Relaxed structures from a DFT study of Zr(NMe2)4 adsorbed on α-cristobalite SiO2(101) with 2.4 OSiMe3 and 2.4 OH per nm²

They can include metastable forms and reference structures, such as a clean host or a free molecule. Learned potentials proposed many of the starting structures, and made any amorphous part.

A slab (C20H72N4O64Si36Zr), relaxed in r2SCAN+rVV10 with the first 40 atoms held:
197
Lattice="12.8567 0 0 -2.0524 12.6918 0 0 0 36" pbc="T T F"
H 7.08 2.814 5
H 3.353 5.987 5
H -0.375 9.16 5
H 8.755 12.333 5
H 1.73 0.184 5.474
H 10.859 3.357 5.474
H 7.132 6.53 5.474
H 3.405 9.703 5.474
O 5.86 1.102 6.332
O 2.133 4.275 6.332
O 11.262 7.448 6.332
O 7.535 10.621 6.332
Si 6.589 2.542 6.355
Si 2.862 5.715 6.355
Si -0.866 8.888 6.355
Si 8.264 12.061 6.355
Si 2.254 0.294 6.843
O 9.267 0.518 6.773
Si 11.383 3.467 6.843
O 5.539 3.691 6.773
Si 7.656 6.64 6.843
O 1.812 6.864 6.773
Si 3.929 9.813 6.843
O 10.941 10.037 6.773
O 0 2.816 6.898
O 9.129 5.989 6.898
O 5.402 9.162 6.898
O 1.675 12.335 6.898
Si 5.232 0.017 7.345
O 2.383 1.84 7.29
Si 1.505 3.19 7.345
O 11.512 5.013 7.29
Si 10.634 6.363 7.345
O 7.785 8.186 7.29
Si 6.907 9.536 7.345
O 4.058 11.358 7.29
O 7.806 2.577 7.414
O 4.078 5.75 7.414
O 0.351 8.923 7.414
O 9.48 12.096 7.414
Si 9.104 1.724 7.831
Si 1.647 8.067 7.844
O 10.412 2.67 7.866
Si 5.376 4.89 7.851
O 6.681 5.844 7.866
O 2.957 9.012 7.866
Si 10.776 11.235 7.852
O -0.773 12.186 7.866
O 5.29 0.643 8.831
O 1.559 3.8 8.843
O 10.69 6.986 8.834
O 6.913 10.136 8.858
O 8.871 1.129 9.305
O 5.176 4.299 9.341
O 1.411 7.501 9.335
O 10.556 10.649 9.341
O 0.461 1.881 10.248
O 9.541 5.073 10.195
O 2.1 11.409 10.191
Si 4.818 0.192 10.304
Si 1.104 3.363 10.329
Si 10.213 6.542 10.31
O 5.819 8.235 10.285
Si 6.476 9.711 10.359
O 11.071 0.582 10.662
Si 9.578 1.177 10.749
O 3.569 6.947 10.728
O 3.706 1.231 10.84
O 7.329 3.77 10.8
Si 5.818 4.333 10.825
Si 2.072 7.539 10.807
O 9.111 7.588 10.847
O -0.143 10.109 10.761
Si -1.652 10.678 10.824
O -0.009 4.398 10.872
O 5.378 10.73 10.974
O 6.066 0.228 11.322
Si 12.535 0.898 11.273
O 9.664 2.687 11.325
Si 8.845 4.078 11.27
O 11.46 6.559 11.332
Si 5.048 7.24 11.305
Si 1.352 10.453 11.268
O 2.351 3.409 11.354
O 5.859 5.847 11.406
O 2.149 9.049 11.406
O 7.74 9.746 11.363
O -1.581 12.19 11.406
O 8.691 0.262 11.721
Si 3.593 2.496 11.846
O 4.934 3.4 11.799
Si -0.135 5.687 11.843
O 1.193 6.612 11.785
O 10.324 9.751 11.809
Si 8.985 8.843 11.864
Si 5.287 12.083 11.862
O 1.373 11.165 12.728
O 12.465 1.54 12.759
O 8.94 4.702 12.764
O 5.007 7.847 12.811
H 1.045 12.069 12.804
H 12.147 2.442 12.865
H 8.447 5.506 12.956
H 4.52 8.663 12.962
O 3.353 1.91 13.319
O 8.757 8.278 13.345
H 7.515 2.229 13.43
O -0.335 5.172 13.352
O 5.138 11.783 13.437
H -0.041 8.215 13.833
H 6.566 6.144 13.949
H 11.082 7.888 13.932
H 5.968 1.765 14.131
H 6.319 9.776 14.07
H 9.96 1.027 14.166
C 7.044 1.796 14.315
H 7.994 11.969 14.294
C -0.824 7.761 14.449
H 1.831 9.681 14.462
H -0.344 10.557 14.521
H 0.9 3.352 14.563
H 3.814 4.657 14.608
Si 7.717 0.097 14.673
C 9.585 0.167 14.726
H 10.763 10.723 14.686
H -1.062 12.159 14.726
Si -0.382 5.994 14.808
H 2.072 6.114 14.808
C 7.178 6.358 14.828
Si 7.963 8.051 14.786
H 2.876 8.293 14.826
Si 3.109 2.301 14.921
H 3.519 9.947 14.884
H 0.731 1.651 14.983
H 7.9 5.552 14.972
C 6.696 9.383 15.012
C -1.127 11.108 15.048
H 7.234 2.478 15.148
C 2.635 9.33 15.108
C 1.294 2.559 15.202
H 5.16 3.669 15.163
C 4.091 3.844 15.284
H 10.259 5.057 15.37
H -0.883 8.321 15.387
H 1.555 12.609 15.353
C 1.309 6.014 15.584
H 5.84 9.011 15.581
H 7.135 10.213 15.568
H 6.498 6.327 15.685
H 9.945 0.26 15.755
C 11.24 5.075 15.85
C 3.695 0.845 15.927
H 11.565 4.039 15.977
H 4.737 0.952 16.226
H 1.108 2.832 16.244
H 1.54 5.129 16.174
H 1.385 6.892 16.232
H 9.879 7.356 16.231
C 9.172 8.184 16.188
H 9.749 9.111 16.154
H 3.952 11.77 16.159
H 3.917 4.194 16.305
C 4.973 12.136 16.276
N 2.254 9.42 16.5
N -0.988 10.976 16.482
H 5.577 11.325 16.682
H 3.096 0.724 16.833
H 11.137 5.518 16.843
H 0.131 0.136 16.915
H 7.008 0.246 17.021
H 9.854 11.425 16.962
H 8.607 8.183 17.125
H 3.511 7.851 17.183
C 10.88 11.762 17.186
H 4.221 9.477 17.289
C 3.283 8.911 17.385
Zr 0.536 9.995 17.478
H -1.835 11.693 18.269
H 2.957 11.73 18.301
N -0.305 8.365 18.443
H 2.973 8.99 18.435
H -0.041 6.271 18.608
H 1.451 7.213 18.574
H 10.64 9.232 18.574
H 10.645 7.471 18.66
C 0.421 7.216 18.935
C 11.2 8.374 18.956
N 1.08 11.193 19.072
C 2.348 11.875 19.196
H 4.269 0.269 19.332
H 0.451 7.195 20.036
H 11.182 8.416 20.057
H 2.927 11.511 20.061
H -0.66 10.777 20.174
C 0.276 11.335 20.264
H 0.019 12.387 20.463
H 0.797 10.954 21.156

A slab (C20H72N4O64Si36Zr), relaxed in r2SCAN+rVV10 with the first 40 atoms held:
197
Lattice="12.8567 0 0 -2.0524 12.6918 0 0 0 36" pbc="T T F"
H 7.08 2.814 5
H 3.353 5.987 5
H -0.375 9.16 5
H 8.755 12.333 5
H 1.73 0.184 5.474
H 10.859 3.357 5.474
H 7.132 6.53 5.474
H 3.405 9.703 5.474
O 5.86 1.102 6.332
O 2.133 4.275 6.332
O 11.262 7.448 6.332
O 7.535 10.621 6.332
Si 6.589 2.542 6.355
Si 2.862 5.715 6.355
Si -0.866 8.888 6.355
Si 8.264 12.061 6.355
Si 2.254 0.294 6.843
O 9.267 0.518 6.773
Si 11.383 3.467 6.843
O 5.539 3.691 6.773
Si 7.656 6.64 6.843
O 1.812 6.864 6.773
Si 3.929 9.813 6.843
O 10.941 10.037 6.773
O 0 2.816 6.898
O 9.129 5.989 6.898
O 5.402 9.162 6.898
O 1.675 12.335 6.898
Si 5.232 0.017 7.345
O 2.383 1.84 7.29
Si 1.505 3.19 7.345
O 11.512 5.013 7.29
Si 10.634 6.363 7.345
O 7.785 8.186 7.29
Si 6.907 9.536 7.345
O 4.058 11.358 7.29
O 7.806 2.577 7.414
O 4.078 5.75 7.414
O 0.351 8.923 7.414
O 9.48 12.096 7.414
Si 9.102 1.72 7.838
Si 5.376 4.891 7.847
Si 1.648 8.069 7.836
O 10.41 2.669 7.867
O 6.682 5.843 7.866
O 2.958 9.014 7.865
Si 10.777 11.234 7.856
O -0.773 12.188 7.865
O 5.279 0.623 8.843
O 1.516 3.821 8.846
O 10.668 6.994 8.832
O 6.969 10.145 8.843
O 8.87 1.114 9.311
O 5.173 4.29 9.331
O 1.415 7.489 9.318
O 10.587 10.645 9.35
O 0.483 1.869 10.213
O 9.611 5.051 10.221
O 5.899 8.194 10.22
O 2.122 11.379 10.231
Si 4.842 0.158 10.325
Si 1.119 3.353 10.344
Si 10.254 6.533 10.322
Si 6.522 9.682 10.323
O 11.082 0.565 10.648
O 3.635 6.94 10.627
O 7.366 3.761 10.724
Si 9.579 1.138 10.758
Si 5.852 4.313 10.797
Si 2.135 7.512 10.759
O -0.122 10.103 10.809
Si -1.631 10.673 10.839
O 3.736 1.181 10.902
O 9.154 7.547 10.928
O 5.394 10.695 10.879
O 0.017 4.327 11.032
Si 12.55 0.895 11.24
Si 5.102 7.221 11.242
O 6.112 0.194 11.319
O 9.662 2.647 11.34
O 2.409 3.387 11.311
Si 8.865 4.05 11.257
O 11.549 6.569 11.279
Si 1.387 10.411 11.309
O 5.893 5.821 11.391
O 2.188 9.007 11.385
O 7.76 9.726 11.353
O -1.569 12.19 11.414
O 8.718 0.202 11.743
O 1.301 6.547 11.732
O 4.994 3.364 11.775
O 10.33 9.755 11.82
Si 5.315 12.003 11.829
Si 3.638 2.485 11.852
Si -0.074 5.713 11.875
Si 8.998 8.839 11.897
O 12.483 1.597 12.703
H 12.156 2.502 12.736
O 5.027 7.855 12.731
O 8.904 4.655 12.758
H 4.67 8.742 12.845
O 1.445 11.06 12.796
H 8.498 5.511 12.919
H 1.094 11.948 12.921
H 0.08 8.552 13.315
O 3.392 1.988 13.359
O -0.289 5.452 13.45
O 8.726 8.332 13.391
O 5.131 11.53 13.353
H 7.6 1.905 13.731
H 11.282 8.283 13.857
H 5.896 1.517 13.964
H 4.043 4.91 14.225
C -0.529 8.225 14.161
H 2.411 6.794 14.291
C 6.884 1.451 14.422
H 0.987 3.699 14.432
H 10.442 12.68 14.45
H 6.287 9.662 14.487
H 7.737 12.571 14.536
H 7.128 5.83 14.559
H 11.391 2.02 14.739
H 9.664 2.378 14.745
Si -0.02 6.524 14.715
H 5.351 3.856 14.761
H -0.743 12.223 14.79
Si 5.292 12.373 14.787
Si 3.214 2.651 14.881
H 10.837 3.694 14.883
Si 8.14 8.061 14.92
H 10.84 11.005 14.864
H 0.879 2.043 15.03
C 4.318 4.151 14.962
H -0.37 8.954 14.961
C 1.41 2.992 15.146
H 8.816 5.622 15.065
H 5.677 8.117 15.072
C -1.792 12.057 15.092
C 10.628 2.66 15.193
C 7.922 6.232 15.197
C 1.785 6.583 15.161
C 6.477 8.849 15.188
H 6.883 2.062 15.328
C 7.065 12.306 15.358
H 2.132 5.657 15.617
H 3.122 11.528 15.593
H 7.353 11.325 15.732
H 4.288 4.622 15.948
H 1.944 7.389 15.884
H 3.196 0.438 15.97
H 10.776 5.984 15.984
H 10.355 8.395 16.027
H 9.384 9.87 16.041
C 4.141 11.54 15.984
H 4.792 1.178 16.135
C 3.723 1.381 16.136
C 9.344 8.782 16.14
H 4.451 10.505 16.138
H 9.277 0.341 16.163
H 1.223 3.357 16.161
C 11.849 5.927 16.171
H 7.582 6.092 16.229
H 6.428 9.256 16.201
H -0.767 4.891 16.424
N 10.847 12.369 16.485
N 10.626 2.489 16.628
H 8.555 2.849 16.86
H -0.791 6.544 17.048
H 4.128 12.035 16.958
H 3.447 1.734 17.133
H 9.587 4.259 17.146
H 9.01 8.558 17.158
H -1.494 10.446 17.214
H -0.158 11.616 17.226
C 9.527 3.168 17.27
C -1.245 11.506 17.367
Zr 11.895 1.145 17.538
H 8.652 11.018 17.947
H 9.515 2.957 18.344
H -1.466 11.73 18.419
N 0.299 2.3 18.709
H 11.834 3.935 18.736
H 7.156 11.399 18.813
C 8.254 11.484 18.85
N 10.737 0.169 18.943
H 1.858 0.904 18.922
H 0.684 4.377 18.86
H 2.364 2.593 19.052
C -0.065 3.625 19.16
C 1.553 1.886 19.291
H 8.593 10.89 19.714
H 9.178 0.831 20.215
C 10.277 0.794 20.161
H 10.65 1.819 20.237
H -0.145 3.675 20.258
H 1.497 1.83 20.39
H 10.627 0.253 21.054

A slab (C20H72N4O64Si36Zr), relaxed in r2SCAN+rVV10 with the first 40 atoms held:
197
Lattice="12.8567 0 0 -2.0524 12.6918 0 0 0 36" pbc="T T F"
H 7.08 2.814 5
H 3.353 5.987 5
H -0.375 9.16 5
H 8.755 12.333 5
H 1.73 0.184 5.474
H 10.859 3.357 5.474
H 7.132 6.53 5.474
H 3.405 9.703 5.474
O 5.86 1.102 6.332
O 2.133 4.275 6.332
O 11.262 7.448 6.332
O 7.535 10.621 6.332
Si 6.589 2.542 6.355
Si 2.862 5.715 6.355
Si -0.866 8.888 6.355
Si 8.264 12.061 6.355
Si 2.254 0.294 6.843
O 9.267 0.518 6.773
Si 11.383 3.467 6.843
O 5.539 3.691 6.773
Si 7.656 6.64 6.843
O 1.812 6.864 6.773
Si 3.929 9.813 6.843
O 10.941 10.037 6.773
O 0 2.816 6.898
O 9.129 5.989 6.898
O 5.402 9.162 6.898
O 1.675 12.335 6.898
Si 5.232 0.017 7.345
O 2.383 1.84 7.29
Si 1.505 3.19 7.345
O 11.512 5.013 7.29
Si 10.634 6.363 7.345
O 7.785 8.186 7.29
Si 6.907 9.536 7.345
O 4.058 11.358 7.29
O 7.806 2.577 7.414
O 4.078 5.75 7.414
O 0.351 8.923 7.414
O 9.48 12.096 7.414
Si 9.102 1.72 7.838
Si 5.376 4.891 7.846
Si 1.649 8.07 7.836
O 10.41 2.67 7.867
O 6.682 5.843 7.866
O 2.958 9.015 7.865
Si 10.778 11.235 7.855
O -0.773 12.189 7.864
O 5.283 0.624 8.842
O 1.517 3.824 8.846
O 10.672 6.994 8.833
O 6.967 10.147 8.843
O 8.875 1.114 9.312
O 5.176 4.29 9.329
O 1.422 7.487 9.318
O 10.591 10.646 9.35
O 0.505 1.864 10.211
O 9.636 5.044 10.228
O 5.928 8.184 10.227
O 2.149 11.368 10.228
Si 4.862 0.15 10.327
Si 1.138 3.348 10.346
Si 10.274 6.529 10.326
Si 6.54 9.677 10.327
O 11.099 0.57 10.634
O 3.655 6.946 10.613
O 7.383 3.764 10.704
Si 9.594 1.135 10.754
Si 5.868 4.308 10.79
Si 2.152 7.508 10.753
O -0.104 10.109 10.793
Si -1.615 10.674 10.834
O 3.752 1.161 10.917
O 9.176 7.537 10.943
O 5.411 10.677 10.903
O 0.037 4.313 11.052
Si 12.564 0.894 11.236
Si 5.118 7.216 11.242
O 6.138 0.187 11.313
O 9.67 2.641 11.345
O 2.437 3.38 11.3
Si 8.877 4.046 11.256
O 11.579 6.564 11.271
O 7.791 9.727 11.341
Si 1.403 10.407 11.303
O 5.902 5.812 11.393
O 2.198 9 11.386
O -1.558 12.189 11.415
O 8.744 0.188 11.737
O 1.33 6.532 11.726
O 5.021 3.347 11.766
O 10.358 9.749 11.818
Si 5.337 11.998 11.836
Si 3.66 2.478 11.851
Si -0.05 5.71 11.879
Si 9.022 8.84 11.899
O 12.49 1.598 12.697
H 12.157 2.502 12.725
O 5.037 7.846 12.733
O 8.899 4.648 12.759
H 4.675 8.73 12.847
O 1.457 11.057 12.789
H 8.499 5.508 12.916
H 1.095 11.94 12.916
H 0.095 8.564 13.271
O 3.418 2 13.365
O 8.747 8.347 13.395
O 5.157 11.549 13.367
O -0.265 5.472 13.458
H 7.68 1.923 13.699
H 11.31 8.302 13.852
H 5.973 1.563 13.958
C -0.496 8.251 14.135
H 4.088 4.945 14.164
H 2.454 6.826 14.231
C 6.966 1.489 14.405
H 1.038 3.733 14.434
H 12.609 0.059 14.478
H 6.314 9.664 14.514
H 7.802 12.578 14.503
H 7.221 5.835 14.643
H 11.455 2.082 14.746
H 5.404 3.898 14.692
Si 0.03 6.56 14.704
H 9.725 2.425 14.794
H -0.624 12.298 14.802
Si 5.356 12.41 14.786
Si 3.272 2.696 14.876
H 10.889 3.749 14.928
C 4.376 4.198 14.908
Si 8.194 8.093 14.938
H -0.32 8.994 14.919
H 10.964 11.075 14.877
H 0.94 2.09 15.067
H 8.933 5.676 15.073
C 1.843 6.631 15.115
H 5.729 8.102 15.076
C -1.67 12.126 15.111
C 10.697 2.708 15.225
C 1.471 3.042 15.159
C 8.03 6.263 15.244
C 6.514 8.846 15.206
H 6.985 2.114 15.302
C 7.135 12.325 15.333
H 2.201 5.715 15.583
H 3.191 11.591 15.632
H 7.414 11.341 15.709
H 2.012 7.452 15.819
H 4.365 4.685 15.886
H 3.292 0.503 16.002
H 10.856 6.038 16.035
H 10.411 8.464 16.021
H 9.447 9.943 15.994
C 4.214 11.604 16.012
H 9.368 0.36 16.133
H 4.88 1.266 16.133
C 3.808 1.455 16.147
C 9.402 8.859 16.128
H 1.294 3.429 16.167
C -0.923 5.982 16.19
H 6.45 9.24 16.224
H 4.52 10.57 16.18
H 7.741 6.12 16.291
H -0.676 4.95 16.449
N -1.875 12.426 16.509
N 10.726 2.518 16.658
H 8.657 2.852 16.94
H 4.212 12.115 16.977
H 3.542 1.819 17.142
H -0.68 6.61 17.053
H 9.678 4.273 17.205
H 9.074 8.669 17.154
H -1.364 10.493 17.21
H -0.021 11.654 17.221
C 9.634 3.181 17.329
C -1.107 11.55 17.374
Zr 12.028 1.202 17.565
H 8.768 11.095 17.95
H 9.649 2.967 18.401
H -1.314 11.763 18.431
N 0.425 2.374 18.723
H 11.964 4.013 18.739
H 0.816 4.452 18.848
H 7.3 11.473 18.863
C 8.4 11.543 18.875
N 10.904 0.219 18.992
H 1.975 0.971 18.952
H 2.492 2.658 19.069
C 0.067 3.706 19.161
C 1.675 1.958 19.312
H 8.753 10.922 19.714
C 10.481 0.82 20.235
H 9.383 0.866 20.319
H 10.866 1.84 20.324
H -0.007 3.769 20.258
H 1.616 1.911 20.411
H 10.847 0.255 21.107

A slab (C20H72N4O64Si36Zr), relaxed in r2SCAN+rVV10 with the first 40 atoms held:
197
Lattice="12.8567 0 0 -2.0524 12.6918 0 0 0 36" pbc="T T F"
H 7.08 2.814 5
H 3.353 5.987 5
H -0.375 9.16 5
H 8.755 12.333 5
H 1.73 0.184 5.474
H 10.859 3.357 5.474
H 7.132 6.53 5.474
H 3.405 9.703 5.474
O 5.86 1.102 6.332
O 2.133 4.275 6.332
O 11.262 7.448 6.332
O 7.535 10.621 6.332
Si 6.589 2.542 6.355
Si 2.862 5.715 6.355
Si -0.866 8.888 6.355
Si 8.264 12.061 6.355
Si 2.254 0.294 6.843
O 9.267 0.518 6.773
Si 11.383 3.467 6.843
O 5.539 3.691 6.773
Si 7.656 6.64 6.843
O 1.812 6.864 6.773
Si 3.929 9.813 6.843
O 10.941 10.037 6.773
O 0 2.816 6.898
O 9.129 5.989 6.898
O 5.402 9.162 6.898
O 1.675 12.335 6.898
Si 5.232 0.017 7.345
O 2.383 1.84 7.29
Si 1.505 3.19 7.345
O 11.512 5.013 7.29
Si 10.634 6.363 7.345
O 7.785 8.186 7.29
Si 6.907 9.536 7.345
O 4.058 11.358 7.29
O 7.806 2.577 7.414
O 4.078 5.75 7.414
O 0.351 8.923 7.414
O 9.48 12.096 7.414
Si 9.109 1.718 7.846
Si 5.375 4.895 7.84
Si 1.648 8.068 7.835
Si 10.774 11.236 7.846
O 10.408 2.677 7.865
O 6.683 5.843 7.865
O 2.957 9.016 7.865
O -0.772 12.183 7.866
O 5.271 0.636 8.844
O 10.685 6.998 8.829
O 6.944 10.148 8.849
O 1.523 3.788 8.856
O 8.962 1.096 9.327
O 5.151 4.309 9.322
O 1.434 7.472 9.314
O 10.525 10.643 9.326
O 9.691 5.033 10.237
O 2.141 11.359 10.169
Si 4.845 0.139 10.322
O 0.523 1.851 10.297
Si 10.307 6.525 10.323
O 5.973 8.169 10.253
Si 6.564 9.671 10.344
Si 1.151 3.338 10.37
O 7.394 3.809 10.617
O 3.677 6.97 10.615
O -0.117 10.043 10.599
Si 2.167 7.511 10.748
Si 9.611 1.14 10.807
Si 5.872 4.309 10.764
Si -1.608 10.644 10.769
O 11.127 0.595 10.853
O 9.185 7.517 10.929
O 3.738 1.123 10.966
O 0.069 4.351 11.016
O 5.437 10.637 10.986
Si 8.862 4.07 11.242
Si 1.348 10.383 11.193
O 6.123 0.147 11.306
O 2.472 3.389 11.303
O 11.61 6.592 11.267
Si 5.136 7.215 11.258
O 7.84 9.732 11.327
Si 12.641 0.88 11.367
O 9.611 2.651 11.378
O 5.886 5.795 11.419
O 2.192 9.014 11.357
O -1.495 12.139 11.377
O 8.719 0.184 11.748
O 5.071 3.293 11.717
O 1.36 6.546 11.742
O 10.408 9.719 11.787
Si 3.683 2.474 11.857
Si -0.025 5.719 11.869
Si 9.064 8.828 11.873
Si 5.324 11.99 11.872
O 8.803 4.703 12.735
O 5.051 7.863 12.747
O 1.239 11.054 12.664
H 0.725 11.867 12.728
O -0.072 1.604 12.789
H 8.416 5.578 12.834
H 4.739 8.773 12.81
H 0.109 8.538 13.21
O 3.491 2.087 13.41
O -0.245 5.485 13.446
O 8.818 8.339 13.374
O 5.103 11.597 13.42
H 10.742 0.064 13.486
H 12.315 1.469 13.649
H 6.114 1.941 13.644
H 10.472 2.753 13.608
H 3.942 5.184 13.684
H 7.849 1.723 13.803
H 11.316 8.352 13.797
C -0.494 8.265 14.078
C 6.895 1.579 14.315
H 0.979 3.707 14.251
H 5.352 4.296 14.258
H 2.437 6.968 14.332
C 4.325 4.575 14.506
H 2.127 12.585 14.47
C 10.524 0.226 14.551
H 9.437 0.28 14.646
H 7.039 6.095 14.628
H -1.441 12.331 14.559
C 10.542 2.657 14.695
Si 0.005 6.582 14.679
H 6.844 10.205 14.719
Si 4.582 12.47 14.747
Si 3.33 3.024 14.784
H 5.875 8.734 14.828
H -0.281 9.01 14.848
H 2.663 10.943 14.803
Si 8.285 8.201 14.933
N 11.187 1.409 15.091
H 1.113 2.197 15.139
H 9.522 2.743 15.094
C 1.51 3.215 15.064
H 11.13 3.505 15.051
H 8.706 5.728 15.1
C 2.819 11.992 15.063
H 8.805 12.013 15.079
H 6.906 2.224 15.197
C 1.792 6.726 15.179
C 6.771 9.23 15.201
H 0.196 12.142 15.204
C 7.874 6.415 15.26
H 4.355 5.207 15.396
H -0.971 10.828 15.366
C -0.862 11.919 15.39
H 2.179 5.83 15.659
H 10.822 5.867 15.928
H 1.874 7.549 15.897
H 9.813 9.875 15.926
H 1.287 3.727 16.001
H 10.548 8.271 15.998
C 11.889 5.961 16.137
C 9.609 8.813 16.091
H 2.573 12.122 16.118
H 5.016 1.872 16.268
C 3.972 2.174 16.314
H 7.545 6.304 16.297
H 6.645 9.399 16.273
C 5.455 12.042 16.337
H -0.597 4.974 16.427
H 6.542 12.107 16.366
H 3.364 1.303 16.566
H 5.157 11.049 16.679
N -1.307 12.47 16.653
Zr 12.029 1.03 16.973
H -0.849 6.626 16.996
H 7.115 0.067 17.067
H 3.87 2.893 17.134
H 9.257 8.702 17.12
H 0.496 12.195 17.737
C -0.575 11.951 17.787
H -0.658 10.855 17.855
N -0.369 2.712 18.082
H 1.681 2.281 18.231
H 10.525 3.473 18.151
H 9.684 10.84 18.172
N 8.648 12.666 18.16
H 9.38 1.6 18.413
H 7.933 10.689 18.388
H 1.277 3.988 18.453
H 11.764 4.619 18.633
C 8.812 11.308 18.63
C 0.936 2.96 18.654
C 11.478 3.561 18.682
H -0.964 12.366 18.724
H 8.683 0.026 18.78
C 9.603 0.622 18.848
H 0.94 2.829 19.748
H 11.301 3.315 19.74
H 8.94 11.27 19.724
H 9.817 0.772 19.918

The free adsorbate (C8H24N4Zr), relaxed in r2SCAN+rVV10:
37
C8H24N4Zr
Zr 0.044 0.029 -0.046
C -0.286 -3.018 0.766
N -0.85 -1.692 0.675
C -2.224 -1.661 1.126
H -0.285 -3.393 1.801
H -0.849 -3.746 0.161
H 0.747 -3.026 0.409
H -2.316 -1.942 2.187
H -2.861 -2.352 0.552
H -2.648 -0.657 1.012
C 1.743 2.077 1.566
N 0.554 1.254 1.53
C -0.171 1.299 2.781
H 2.432 1.768 2.367
H 2.284 2.016 0.618
H 1.498 3.136 1.742
H -1.056 0.658 2.739
H -0.509 2.319 3.017
H 0.445 0.956 3.626
C 2.782 -0.978 -0.395
N 1.702 -0.411 -1.175
C 2.04 -0.262 -2.569
H 2.499 -1.053 0.665
H 3.692 -0.361 -0.438
H 3.051 -1.991 -0.729
H 1.201 0.171 -3.118
H 2.909 0.398 -2.71
H 2.289 -1.227 -3.034
C -1.904 0.237 -2.236
N -1.35 1.038 -1.163
C -1.98 2.33 -1.053
H -1.423 -0.75 -2.273
H -2.984 0.065 -2.11
H -1.756 0.706 -3.22
H -1.542 2.894 -0.228
H -1.857 2.923 -1.973
H -3.063 2.243 -0.871
